Relaxed structures: amorphous SiO2/HfO2 with an oxide layer of 50% Ho and 50% Zr

Each slab has the added oxide between SiO2 below and HfO2 above. Learned potentials melted, quenched and relaxed it. DFT then relaxed only its middle, for up to 12 steps.

A slab (Hf24Ho4O110Si24Zr4), relaxed in r2SCAN:
166
Lattice="10.5 0 0 0 10.5 0 0 0 29" pbc="T T F"
O 3.696 0.195 5.199
O 1.957 2.213 5.237
O 0.95 10.071 5.286
O 6.264 9.827 5.399
O 7.103 7.134 5.573
O 8.821 9.131 5.582
Si 2.177 0.62 5.659
O 6.562 4.452 5.667
O 9.173 5.46 5.663
O 1.336 4.87 5.753
O 0.394 7.495 5.914
O 3.919 3.954 6.012
Si 7.304 8.705 6.027
Si 5.102 0.3 6.056
Si 2.313 3.588 6.103
Si 7.601 5.665 6.11
Si 10.387 9.056 6.07
O 5.554 1.892 6.175
Si 0.138 5.901 6.264
Si 5.445 3.518 6.47
O 2.238 0.575 7.268
O 4.855 10.169 7.54
O 6.982 8.707 7.641
O 10.259 9.547 7.613
O 2.057 3.175 7.651
O 7.612 5.646 7.732
O 0.058 5.784 7.878
O 5.776 3.847 8.06
Si 1.889 1.726 8.335
O 4.657 7.613 8.445
Si 5.565 8.991 8.406
O 0.335 1.472 8.732
Si 6.919 4.729 8.864
Si 10.296 10.442 8.941
O 2.295 6.267 9.1
Si 0.676 5.918 9.347
O 8.106 3.761 9.426
O 2.9 1.531 9.556
O 8.864 0.123 9.667
Si 3.585 7.04 9.693
O 5.806 9.626 9.883
O 0.242 4.455 10.033
O 0.811 9.78 10.012
O 6.571 5.668 10.097
O -0.001 7.061 10.212
Si 9.282 3.887 10.566
O 4.215 5.916 10.753
O 3.145 8.183 10.821
Si 8.781 0.897 11.097
Si 3.107 1.608 11.148
O 9.431 2.356 11.102
Si 5.84 10.484 11.259
O 4.598 1.012 11.435
Si 5.678 5.557 11.411
O 7.212 0.879 11.463
O 2.775 3.115 11.601
Si 0.837 10.127 11.571
O 8.828 4.79 11.811
O 2.026 0.639 11.905
O 9.866 0.113 12.115
Ho 9.784 6.625 12.148
O 1.929 6.266 12.248
O 5.383 4.225 12.265
Si 2.424 7.791 12.259
O 1.037 8.746 12.443
O 6.135 6.641 12.501
O 5.888 9.413 12.466
O 8.435 8.251 12.671
Zr 3.232 4.584 12.812
Si 7.116 8.87 13.371
O 3.27 8.206 13.575
O 3.905 3.058 14.022
Si 6.119 6.361 14.141
O 7.823 10.138 14.131
O 10.086 6.934 14.333
Ho 6.207 3.311 14.389
Ho 9.925 9.017 14.409
O 2.051 4.957 14.471
O 4.606 5.775 14.502
O 7.145 5.226 14.602
O 6.543 7.885 14.57
O 2.807 0.054 14.729
Si 3.023 8.972 15.013
O 5.63 1.143 15.113
Zr 3.638 1.681 15.46
Ho 0.208 5.402 15.609
O 1.559 8.536 15.671
O 8.093 2.34 15.794
Zr 7.323 0.473 15.931
Hf 3.401 4.913 16.027
O 4.223 8.666 16.041
O 2.097 2.988 16.128
O 4.932 3.486 16.196
O 9.015 9.469 16.311
O 1.802 5.911 16.937
O 10.237 4.146 17.456
O 4.147 6.326 17.488
O 10.029 6.854 17.475
O 6.699 9.587 17.464
O 3.751 1.33 17.577
Hf 1.498 7.89 17.652
O 6.787 1.619 17.806
O 10.258 1.626 17.754
O 6.86 4.203 17.781
O 6.89 7.089 17.797
Hf 5.069 8.179 17.845
Zr 8.514 2.97 17.889
Hf 8.566 8.309 17.911
Hf 1.403 2.935 18.008
O 3.314 3.913 18.068
Hf 5.198 3.04 18.177
O 2.998 9.033 18.358
O 0.213 9.194 18.427
Hf 3.474 0.27 19.248
Hf 6.864 5.644 19.249
Hf 10.277 5.575 19.193
Hf 6.767 0.272 19.295
Hf 10.182 0.38 19.292
Hf 3.377 5.547 19.281
O 8.637 4.435 19.442
O 5.143 9.607 19.432
O 8.464 9.691 19.4
O 1.38 4.322 19.497
O 1.631 1.382 19.56
O 5.159 4.454 19.637
O 1.625 6.903 19.562
O 8.543 1.72 19.692
O 5.032 6.981 19.719
O 8.645 6.976 19.715
O 5.072 1.655 19.768
O 3.331 0.542 21.374
O 6.836 0.542 21.374
O 10.334 0.541 21.375
O 3.339 5.793 21.374
O 6.84 5.792 21.37
O 10.336 5.791 21.373
O 3.34 3.069 21.574
O 6.841 3.071 21.571
O 10.339 3.07 21.572
O 3.339 8.321 21.568
O 6.837 8.32 21.566
O 10.339 8.319 21.568
Hf 1.588 1.958 21.86
Hf 5.091 1.959 21.858
Hf 8.589 1.957 21.86
Hf 1.589 7.209 21.855
Hf 5.088 7.208 21.854
Hf 8.588 7.208 21.853
Hf 3.34 4.544 22.96
Hf 6.841 4.547 22.958
Hf 10.339 4.544 22.96
Hf 3.337 9.795 22.959
Hf 6.837 9.792 22.957
Hf 10.337 9.794 22.958
O 1.586 0.589 23.332
O 5.085 0.59 23.33
O 8.587 0.591 23.335
O 1.589 5.839 23.329
O 5.091 5.84 23.328
O 8.588 5.843 23.331
O 1.588 3.397 23.388
O 5.092 3.4 23.385
O 8.59 3.401 23.385
O 1.587 8.649 23.381
O 5.088 8.648 23.381
O 8.586 8.649 23.378

A slab (Hf24Ho4O110Si24Zr4), relaxed in r2SCAN:
166
Lattice="10.5 0 0 0 10.5 0 0 0 29" pbc="T T F"
O 8.274 3.358 5.117
O 6.327 1.685 5.198
O 5.627 4.313 5.432
O 10.084 5.055 5.526
O 4.597 10.316 5.558
O 1.891 0.118 5.657
Si 6.782 3.162 5.688
O 0.167 2.249 5.831
Si 9.652 3.538 5.973
O 1.067 7.062 5.979
O 9.02 7.674 5.998
O 9.786 10.264 5.958
Si 5.993 0.391 6.126
O 7.184 9.766 6.06
O 3.271 8.268 6.198
O 3.303 5.57 6.273
Si 10.114 6.482 6.336
Si 3.222 9.884 6.278
Si 0.534 0.724 6.36
Si 8.67 9.215 6.489
Si 4.653 4.762 6.698
Si 2.508 6.942 6.69
O 6.888 3.154 7.317
O 4.352 3.371 7.534
O 5.704 0.952 7.65
O 9.363 3.619 7.556
O 5.41 5.811 7.664
O 3.261 10.345 7.83
O 9.987 6.098 7.928
O 0.81 0.624 7.99
Si 5.638 2.513 8.123
O 8.748 9.251 8.11
O 2.224 7.022 8.283
Si 9.175 4.836 8.595
O 6.569 7.898 8.608
Si 2.168 0.381 8.88
O 7.698 5.417 8.858
Si 6.348 6.304 8.863
Si 7.724 8.825 9.286
O 1.671 9.424 9.552
O 5.759 2.621 9.698
Si 2.001 7.837 9.731
O 2.591 1.521 9.907
O 9.928 4.58 9.99
O 6.997 10.093 9.977
O 5.655 6.088 10.283
O 0.851 6.892 10.386
O 8.444 7.975 10.517
O 3.137 7.95 10.929
Si 0.198 5.566 11.025
Si 5.719 2.602 11.312
Si 2.827 1.517 11.535
Si 6.457 10.231 11.506
O 5.036 9.524 11.738
O 4.196 2.345 11.791
O 6.352 4.011 11.795
O 1.246 4.658 11.843
Si 5.859 5.572 11.789
O 6.536 1.311 11.873
O 2.739 10.481 11.987
O 9.612 6.072 12.124
Si 8.121 7.918 12.116
Si 3.51 9.058 12.097
O 1.68 2.201 12.385
O 7.439 9.36 12.439
O 7.012 6.666 12.457
O 4.527 5.735 12.584
Si 1.085 3.548 13.046
O 9.033 7.921 13.506
O 10.138 3.174 13.597
O 3.187 8.524 13.591
Si 10.014 6.533 13.681
O 1.052 6.756 13.861
Ho 3.181 6.288 14.009
O 2.072 4.144 14.217
O 6.494 4.733 14.601
O 9.115 5.743 14.738
Zr 7.204 6.504 14.675
Ho 9.468 1.978 15.198
O 5.406 7.548 15.157
O 0.112 10.474 15.181
O 7.665 10.185 15.395
Ho 2.02 9.457 15.637
O 3.934 5.242 15.873
O 4.097 2.607 15.959
O 4.181 10.19 16.02
Zr 6.025 9.279 16.066
O 7.479 2.553 16.215
Hf 2.409 3.808 16.2
Zr 5.817 3.79 16.169
O 7.788 7.693 16.247
Zr 9.328 9.264 16.184
O 0.744 2.585 16.262
O 0.479 8.016 16.269
O 2.135 0.274 17.53
Hf 4.098 1.16 17.493
O 1.949 5.352 17.539
O 6.216 5.379 17.515
O 9.365 0.423 17.62
Ho 4.175 6.673 17.554
O 6.064 0.258 17.684
O 2.497 8.114 17.828
O 5.858 8.174 17.919
O 9.377 5.814 17.953
O 2.564 2.78 18.074
O 5.681 2.761 18.084
Hf 0.62 6.947 18.142
O 9.297 8.339 18.132
Hf 0.659 1.753 18.218
Hf 7.595 1.762 18.208
O 9.374 2.888 18.168
Hf 7.662 6.912 18.298
O 4.08 0.241 19.328
O 4.121 5.463 19.281
Hf 2.425 9.463 19.408
Hf 5.788 4.24 19.538
Hf 2.425 4.288 19.53
Hf 9.403 4.42 19.506
Hf 5.813 9.538 19.506
O 0.638 0.239 19.624
Hf 9.376 9.72 19.569
O 7.638 0.258 19.656
O 0.682 5.503 19.721
O 7.564 5.473 19.727
O 0.697 2.969 19.915
O 7.539 2.958 19.914
O 0.696 8.195 19.853
O 7.54 8.205 19.945
O 4.134 8.318 19.991
O 4.118 3.112 20.103
O 2.371 4.144 21.619
O 5.873 4.149 21.621
O 9.364 4.149 21.621
O 2.371 9.393 21.614
O 5.872 9.397 21.616
O 9.363 9.398 21.616
O 2.374 1.618 21.81
O 5.876 1.62 21.816
O 9.374 1.622 21.814
O 2.374 6.867 21.812
O 5.874 6.87 21.816
O 9.373 6.87 21.814
Hf 0.624 2.733 22.102
Hf 4.124 2.734 22.101
Hf 7.624 2.738 22.105
Hf 0.624 7.982 22.098
Hf 4.125 7.983 22.099
Hf 7.623 7.987 22.102
Hf 2.374 0.146 23.197
Hf 5.875 0.147 23.201
Hf 9.373 0.148 23.2
Hf 2.374 5.397 23.202
Hf 5.875 5.398 23.206
Hf 9.372 5.399 23.205
O 0.625 1.294 23.627
O 4.123 1.293 23.628
O 7.625 1.295 23.628
O 0.623 4.103 23.573
O 4.124 4.103 23.575
O 7.622 4.105 23.583
O 0.625 6.545 23.628
O 4.123 6.545 23.629
O 7.625 6.546 23.63
O 0.621 9.352 23.567
O 4.123 9.352 23.57
O 7.622 9.354 23.578

A slab (Hf24Ho4O110Si24Zr4), relaxed in r2SCAN:
166
Lattice="10.5 0 0 0 10.5 0 0 0 30" pbc="T T F"
O 10.432 10.447 5.389
O 2.629 0.649 5.49
O 0.204 5.222 5.487
O 7.85 9.579 5.513
O 2.8 4.302 5.607
O 0.784 2.546 5.668
O 5.471 4.987 5.719
O 8.093 5.905 5.678
O 9.876 7.841 5.841
O 6.049 7.687 5.872
O 5.212 10.276 5.886
Si 1.084 0.961 5.971
Si 1.238 4.073 6.068
Si 9.383 9.387 6.082
O 4.524 2.376 6.202
Si 6.55 6.152 6.185
Si 9.622 6.257 6.188
Si 4.257 4.004 6.302
Si 6.425 9.243 6.27
Si 4.026 0.804 6.359
O 1.032 0.646 7.559
O 1.184 4.244 7.68
O 9.28 9.691 7.687
O 6.723 6.075 7.78
O 9.85 6.064 7.806
O 3.598 0.367 7.892
O 4.113 4.438 7.86
O 6.734 9.429 7.872
Si 8.024 10.09 8.636
Si 2.177 0.593 8.681
O 7.815 1.216 8.726
Si 0.467 5.274 8.7
O 5.628 2.714 9.006
O 4.317 7.023 9.148
Si 5.901 6.493 9.169
O 1.967 2.061 9.327
Si 4.785 4.015 9.259
O 1.8 6.016 9.359
Si 6.672 1.763 9.809
O 2.113 10.013 9.827
O 5.818 5.06 9.898
O 10.086 4.813 9.984
O 6.766 7.458 10.095
O 8.277 9.529 10.128
Si 3.055 6.685 10.183
O 3.604 3.797 10.301
O 5.708 0.633 10.553
Si 2.556 2.671 10.672
O 9.279 7.222 10.93
Si 7.934 8.166 10.945
O 7.456 2.5 10.986
O 2.3 7.856 10.985
Si 9.595 5.681 11.272
Si 2.358 9.417 11.31
O 3.808 5.951 11.432
O 3.289 1.506 11.457
O 1.412 3.279 11.604
Si 4.616 0.642 11.764
O 8.396 4.977 12.041
O 3.896 9.67 11.953
O 1.225 9.885 12.319
O 0.379 5.577 12.361
O 7.505 8.477 12.463
Zr 8.139 3.093 12.718
Si 0.87 4.06 12.875
Si 4.19 5.911 13
O 5.161 1.308 13.115
O 10.083 3.245 13.451
O 4.439 4.397 13.506
O 8.569 1.123 13.577
O 5.303 6.973 13.588
O 2.907 6.72 13.68
Ho 10.459 10.098 13.925
O 9.658 8.052 14.097
O 6.94 3.514 14.175
O 1.717 4.255 14.202
Ho 0.843 6.726 14.34
Zr 7.685 8.06 14.432
Hf 5.165 2.782 14.463
Zr 3.921 8.159 14.762
Si 7.957 1 15.081
O 1.722 8.686 15.065
O 1.002 0.924 15.345
O 6.385 1.227 15.4
O 8.161 9.888 15.394
Ho 0.392 3.108 15.597
O 5.883 8.359 15.612
O 10.453 5.492 15.804
O 7.863 6.638 15.947
O 3.875 10.01 15.935
O 8.852 2.022 16.017
O 4.261 2.889 16.292
O 3.845 6.883 16.281
Hf 2.032 10.177 16.564
Ho 5.862 10.179 16.902
Zr 6.089 6.789 17.074
Hf 9.423 5.801 17.427
O 10.104 3.71 17.605
Si 4.112 3.554 17.756
O 4.813 5.057 17.771
O 2.074 8.461 17.915
O 7.043 1.13 18.038
O 2.575 4.15 18.043
Hf 3.07 6.26 18.043
O 6.978 8.465 17.977
O 9.97 0.491 18.072
O 2.071 0.943 18.087
Hf 8.857 2.04 18.13
O 7.397 5.416 18.055
O 9.664 7.651 18.272
O 0.991 6.009 18.476
O 4.743 7.395 18.678
O 4.744 2.694 18.971
O 4.943 10.294 19.099
Hf 0.927 7.968 19.431
Hf 8.311 8.629 19.407
Hf 0.765 4.085 19.47
Hf 0.843 0.785 19.604
O 9.435 5.08 19.627
Hf 6.052 1.415 19.738
O 10.125 2.407 19.764
O 7.517 2.881 19.799
Hf 7.547 4.835 19.934
Hf 4.205 8.722 20.008
O 10.182 9.452 20.002
O 2.667 6.921 20.09
O 2.045 2.803 20.331
O 2.325 9.762 20.273
O 7.527 10.311 20.276
O 7.764 6.967 20.473
O 5.753 8.668 21.515
O 0.902 4.891 21.733
O 6.2 5.052 21.71
O 0.863 1.046 21.899
O 0.88 8.093 21.868
O 3.398 8.336 21.943
O 6.21 1.37 22
O 3.476 4.874 22.002
O 3.415 1.218 22.088
Hf 2.575 3.082 22.23
Hf 2.369 6.536 22.248
Hf 7.402 10.031 22.236
O 8.67 4.574 22.292
Hf 2.287 10.032 22.312
Hf 7.611 6.401 22.419
O 8.646 8.426 22.463
O 8.721 0.942 22.888
Hf 7.523 2.879 23.378
Hf 4.885 8.309 23.357
Hf 10.249 4.76 23.476
Hf 5.005 5.01 23.511
Hf 10.307 8.101 23.514
Hf 4.937 1.123 23.61
Hf 10.482 1.423 23.609
O 4.162 3.087 23.68
O 1.246 3.086 23.755
O 1.055 6.512 23.818
O 3.742 6.627 23.846
O 6.234 6.839 23.793
O 6.181 9.846 23.805
O 9.115 6.452 23.936
O 3.631 9.969 23.919
O 0.654 9.997 23.962
O 9.333 3.032 24.318
O 6.694 4.365 24.297
O 6.463 1.813 24.617

A slab (Hf24Ho4O110Si24Zr4), relaxed in r2SCAN:
166
Lattice="10.5 0 0 0 10.5 0 0 0 29" pbc="T T F"
O 8.019 7.15 5.09
O 6.321 9.27 5.196
O 5.318 6.712 5.342
O 8.17 0.663 5.546
O 4.869 4.063 5.483
O 5.598 1.404 5.718
O 0.346 6.641 5.738
Si 6.573 7.713 5.668
O 3.066 2.214 5.896
Si 6.651 0.181 5.982
O 2.818 5.676 5.989
O 0.367 1.914 6.134
Si 4.449 5.534 6.083
Si 9.285 6.987 6.129
Si 4.62 2.615 6.215
O 8.524 3.012 6.315
Si 9.27 1.555 6.411
O 1.88 10.378 6.461
Si 1.857 1.486 6.693
Si 1.638 6.504 6.739
O 9.398 8.479 6.781
O 8.886 5.684 7.011
O 2.342 7.92 7.059
O 6.735 7.722 7.288
Si 8.494 4.187 7.427
O 6.513 10.289 7.581
O 9.37 0.597 7.734
O 4.791 5.529 7.678
Si 1.972 9.331 7.694
O 4.869 2.918 7.817
Si 9.541 9.507 8.037
O 7.057 4.287 8.128
O 1.124 5.967 8.206
O 2.27 1.735 8.281
Si 6.81 8.898 8.398
O 9.59 3.572 8.456
Si 5.484 4.293 8.472
O 0.569 9.319 8.53
O 3.149 9.835 8.686
O 8.333 9.092 9.083
Si 2.92 0.763 9.49
O 5.822 8.615 9.58
Si 1.251 5.804 9.808
O 4.359 1.294 10.021
O 5.245 4.628 10.015
Si 9.66 3.632 10.057
O 2.687 5.119 10.122
O 10.49 4.967 10.391
O 1.202 7.218 10.524
O 8.136 3.521 10.622
O 10.421 2.384 10.724
Si 4.089 5.442 10.841
O 2.091 0.497 10.891
O 4.38 7.045 11.027
Si 5.373 8.327 11.104
Si 4.951 0.927 11.507
O 6.566 1.421 11.527
O 4.861 9.782 11.645
Si 7.49 2.752 11.898
O 6.676 8.006 12.01
Ho 8.458 9.513 11.958
Si 0.79 7.508 12.092
O 9.755 7.995 12.063
O 10.434 0.346 12.273
Si 10.349 2.024 12.318
O 4.138 4.718 12.268
Si 1.554 10.37 12.326
O 1.745 8.806 12.373
O 4.112 1.61 12.656
O 6.69 3.886 12.682
O 8.764 2.188 12.765
O 1.038 2.709 13.114
O 1.146 6.362 13.117
Si 5.34 4.473 13.333
O 1.95 0.37 13.832
O 7.892 9.494 13.928
Zr 2.879 2.366 14.134
O 5.554 5.863 14.145
Zr 6.595 7.838 14.197
O 4.734 3.425 14.381
Ho 1.257 5.667 15.123
O 5.367 8.934 15.157
O 2.576 4.022 15.279
O 9.837 4.838 15.353
O 7.806 7.033 15.424
Ho 8.484 0.11 15.769
O 3.207 6.545 15.792
O 3.134 1.305 15.901
O 10.204 1.401 15.881
Hf 1.227 10.482 15.92
O 6.371 0.978 16.012
Hf 4.407 4.913 15.965
O 6.461 4.176 16.103
Hf 8.195 5.222 16.189
O 2.73 9.173 16.241
O 10.228 9.202 16.305
Hf 4.538 10.262 16.358
Zr 6.475 2.543 17.383
O 4.461 3.461 17.422
O 8.438 3.501 17.532
O 1.336 6.154 17.635
Hf 3.137 7.453 17.625
O 4.718 6.055 17.72
O 1.328 0.798 17.849
O 8.344 0.963 17.829
O 1.332 3.384 17.899
O 8.53 6.144 17.918
O 4.863 1.065 18.037
Hf 10.066 2.335 18.049
O 4.467 9.021 18.016
Ho 10.208 7.588 18.095
Zr 3.015 2.265 18.284
O 1.75 8.542 18.707
O 6.485 3.744 19.176
O 6.788 9.146 19.236
Hf 1.313 4.962 19.392
O 9.852 9.188 19.436
O 9.999 3.819 19.518
Hf 8.214 4.904 19.467
Hf 4.867 5.035 19.462
Hf 1.164 10.181 19.546
Hf 5.137 10.211 19.535
Hf 8.243 10.382 19.53
O 3.139 3.716 19.674
O 3.094 6.314 19.81
O 3.038 0.798 19.883
O 10.12 1.191 19.86
O 10.229 6.312 19.945
O 6.586 1.091 20.01
O 6.559 6.13 20.018
O 1.341 5.13 21.597
O 4.836 5.132 21.599
O 8.345 5.134 21.599
O 1.336 10.382 21.592
O 4.846 10.383 21.593
O 8.34 10.384 21.592
O 1.345 2.41 21.78
O 4.839 2.41 21.785
O 8.342 2.41 21.785
O 1.342 7.656 21.79
O 4.841 7.658 21.787
O 8.339 7.659 21.788
Hf 3.091 1.292 22.071
Hf 6.59 1.293 22.073
Hf 10.092 1.291 22.072
Hf 3.091 6.539 22.082
Hf 6.59 6.542 22.079
Hf 10.09 6.54 22.082
Hf 1.343 3.874 23.178
Hf 4.84 3.875 23.18
Hf 8.344 3.875 23.178
Hf 1.341 9.126 23.176
Hf 4.842 9.127 23.176
Hf 8.341 9.13 23.177
O 3.088 10.416 23.539
O 6.593 10.422 23.548
O 10.09 10.42 23.547
O 3.09 2.722 23.605
O 6.59 2.728 23.601
O 10.094 2.725 23.599
O 3.086 5.166 23.556
O 6.591 5.169 23.55
O 10.095 5.168 23.556
O 3.093 7.976 23.608
O 6.589 7.979 23.605
O 10.089 7.978 23.605

A slab (Hf24Ho4O110Si24Zr4), relaxed in r2SCAN:
166
Lattice="10.5 0 0 0 10.5 0 0 0 30" pbc="T T F"
O 5.676 0.878 5.492
O 5.989 3.707 5.624
O 4.788 8.552 5.707
O 7.83 5.786 5.899
O 5.156 6.067 6.254
O -0.001 6.681 6.346
Si 5.198 10.013 6.311
Si 5.959 2.256 6.374
Si 6.423 5.077 6.4
O 2.629 6.923 6.386
Si 4.192 7.309 6.614
O 8.448 8.192 6.747
O 2.158 2.069 6.768
O 1.403 4.589 6.763
Si 8.938 6.659 6.754
O 8.978 0.225 6.982
O 7.445 2.252 6.997
O 3.774 10.405 6.98
Si 1.363 6.176 7.086
O 10.113 2.678 7.29
O 6.44 9.789 7.332
Si 1.163 3.161 7.45
O 4.737 2.256 7.474
Si 8.029 9.513 7.54
Si 3.377 1.341 7.564
Si 8.837 1.728 7.594
O 6.666 4.734 7.994
O 4.245 7.67 8.211
O 8.926 6.031 8.264
O 1.363 6.406 8.714
O 6.693 7.176 8.835
Si 7.486 5.762 8.948
O 1.645 3.34 9.005
O 2.813 1.052 9.061
O 8.643 1.626 9.202
O 8.263 9.516 9.15
Si 5.213 7.354 9.452
Si 8.593 0.285 10.058
Si 2.451 2.289 10.092
Si 0.908 6.752 10.242
O 5.181 8.721 10.32
O 7.566 5.089 10.385
O 4.697 6.15 10.384
O 0.019 8.082 10.611
O 3.727 3.123 10.719
O 9.956 0.082 10.864
O 0.085 5.532 10.919
O 2.295 7.025 10.993
O 7.375 0.406 11.068
O 1.874 1.558 11.479
Si 3.656 6.479 11.621
Si 10.285 9.247 11.718
Si 7.451 4.338 11.796
O 7.954 2.809 11.864
Si 4.787 9.046 11.85
O 3.628 10.15 11.907
O 5.519 1.768 12.086
Si 4.63 3.125 12.083
Si 7.083 1.497 12.196
O 5.861 4.272 12.22
Si 2.282 0.295 12.528
Si 10.287 5.316 12.516
O 4.261 7.676 12.533
O 3.493 5.253 12.583
O 8.887 8.964 12.637
O 6.141 9.372 12.616
O 1.096 9.655 12.569
O 8.569 5.127 12.681
O 0.579 4.025 12.973
O 10.415 6.616 13.442
Si 7.519 9.625 13.38
O 3.89 3.064 13.526
O 7.566 0.762 13.598
O 2.582 0.884 14.007
Ho 8.382 6.937 14.132
Zr 1.718 2.904 14.158
O 0.133 1.696 14.338
Zr 4.451 4.965 14.402
O 6.494 5.775 14.432
O 7.41 8.853 14.755
O 2.508 4.702 15.086
O 5.012 0.534 15.79
O 4.383 6.531 15.758
Hf 10.415 1.04 16.14
Ho 7.11 0.586 16.232
O 1.793 2.407 16.208
O 8.409 6.653 16.232
O 8.707 2.114 16.291
O 5.289 4.121 16.298
O 9.14 9.934 16.298
Hf 3.218 0.842 16.352
Zr 6.345 5.958 16.429
Ho 2.386 6.224 16.544
O 1.604 10.144 16.596
O 0.603 7.543 17.151
Zr 9.214 8.211 17.39
O 6.448 7.328 17.947
O 6.705 2.112 17.994
O 3.525 2.21 18.023
O 0.113 1.901 18.096
Ho 8.709 3.299 18.098
O 0.118 4.646 18.138
O 6.962 4.8 18.133
O 3.148 4.869 18.125
O 3.424 7.589 18.137
O 6.748 9.97 18.143
O 3.587 10.145 18.165
Hf 5.228 3.435 18.335
Hf 1.735 8.931 18.371
Hf 1.674 3.294 18.463
Hf 5.15 8.727 18.647
O 10.333 9.579 18.581
O 8.833 7.13 19.176
Hf 6.95 0.811 19.729
Hf 10.414 5.902 19.744
Hf 6.975 6.122 19.701
O 1.518 7.195 19.701
Hf 10.267 0.678 19.8
Hf 3.492 0.943 19.824
O 8.651 1.964 19.772
Hf 3.36 6.143 19.76
O 1.752 2.009 19.977
O 5.188 2.044 19.979
O 5.149 4.752 20.001
O 5.154 7.282 20.08
O 1.693 4.669 20.218
O 8.639 4.814 20.223
O 1.806 9.972 20.162
O 5.154 9.981 20.247
O 8.569 10.051 20.317
O 3.412 0.63 21.87
O 6.912 0.634 21.871
O 10.405 0.635 21.871
O 3.413 5.88 21.869
O 6.911 5.883 21.869
O 10.404 5.884 21.87
O 3.417 3.354 22.061
O 6.917 3.357 22.067
O 10.416 3.359 22.067
O 3.418 8.605 22.063
O 6.918 8.607 22.067
O 10.415 8.609 22.067
Hf 1.667 4.471 22.354
Hf 5.167 4.472 22.354
Hf 8.665 4.474 22.356
Hf 1.667 9.721 22.354
Hf 5.168 9.721 22.355
Hf 8.665 9.724 22.358
Hf 3.417 1.885 23.454
Hf 6.917 1.886 23.457
Hf 10.416 1.888 23.456
Hf 3.417 7.134 23.452
Hf 6.917 7.135 23.456
Hf 10.416 7.137 23.455
O 1.663 0.592 23.824
O 5.167 0.592 23.826
O 8.662 0.595 23.831
O 1.663 5.842 23.822
O 5.166 5.841 23.825
O 8.662 5.844 23.828
O 1.669 3.033 23.88
O 5.165 3.033 23.881
O 8.668 3.036 23.882
O 1.669 8.282 23.88
O 5.166 8.283 23.881
O 8.668 8.286 23.883
